Relaxed structures: PdS2 on ZrSSe

In the stack, the two sheets are strained by up to about 3% to share a cell.

The stack (Pd12S39Se15Zr15), relaxed in r2SCAN+rVV10:
81
Lattice="11.1263 0 0 -5.5632 16.195 0 0 0 21.5108" pbc="T T F"
S 1.857 1.083 7.007
S 5.561 1.082 7.006
S 9.271 1.069 6.99
S 0.01 4.327 6.989
S 3.707 4.33 7.006
S 7.41 4.325 6.99
S -1.854 7.562 6.991
S 1.862 7.56 7.007
S 5.555 7.559 7.006
S 0.011 10.804 6.993
S 3.707 10.795 7.002
S 7.409 10.805 6.995
S 1.858 14.04 6.996
S 5.561 14.041 6.997
S -1.855 14.053 6.998
Zr 1.852 3.235 8.392
Zr 5.566 3.236 8.388
Zr 9.274 3.232 8.365
Zr -0.002 6.475 8.389
Zr 3.708 6.474 8.412
Zr 7.421 6.475 8.388
Zr -1.851 9.717 8.371
Zr 1.854 9.71 8.398
Zr 5.564 9.71 8.394
Zr 3.709 12.948 8.391
Zr -3.71 12.957 8.385
Zr 0.003 12.956 8.383
Zr -1.853 16.191 8.402
Zr 1.857 16.187 8.394
Zr 5.561 16.187 8.395
Se -0.014 2.155 9.995
Se 3.712 2.17 10.02
Se 7.431 2.153 9.996
Se 1.843 5.394 10.031
Se 5.574 5.392 10.028
Se 9.272 5.383 9.985
Se -0.013 8.642 10.008
Se 3.71 8.636 10.041
Se 7.43 8.641 10.006
Se -1.852 11.882 9.982
Se 1.852 11.871 10.015
Se 5.563 11.869 10.011
Se -3.71 15.112 10.03
Se 0.001 15.113 10.029
Se 3.709 15.1 10.025
S 3.7 0.715 13.221
S 9.273 0.733 13.207
S 0.937 2.32 13.245
S 6.477 2.328 13.226
S 3.706 6.118 13.218
S 0.933 7.708 13.232
S 6.482 7.716 13.231
S 3.71 11.515 13.203
S 0.918 13.117 13.206
S 6.492 13.118 13.223
S -1.854 6.132 13.258
S -1.861 11.511 13.259
Pd 0.311 0.169 13.85
Pd 5.872 0.169 13.838
Pd 8.656 2.876 13.844
Pd 3.096 8.272 13.846
Pd 0.314 10.964 13.848
Pd 3.093 13.67 13.828
Pd 3.098 2.871 13.86
Pd 0.315 5.564 13.86
Pd 5.873 5.566 13.852
Pd -2.472 8.275 13.861
Pd 5.874 10.966 13.851
Pd -2.47 13.668 13.857
S -0.309 3.423 14.508
S 5.255 3.423 14.519
S 2.479 5.017 14.503
S 8.031 5.014 14.513
S -0.302 8.822 14.501
S 5.253 8.822 14.507
S -3.099 10.411 14.53
S 2.479 10.418 14.49
S -0.302 14.22 14.499
S 5.252 14.221 14.494
S -3.09 15.809 14.507
S 2.476 15.815 14.481
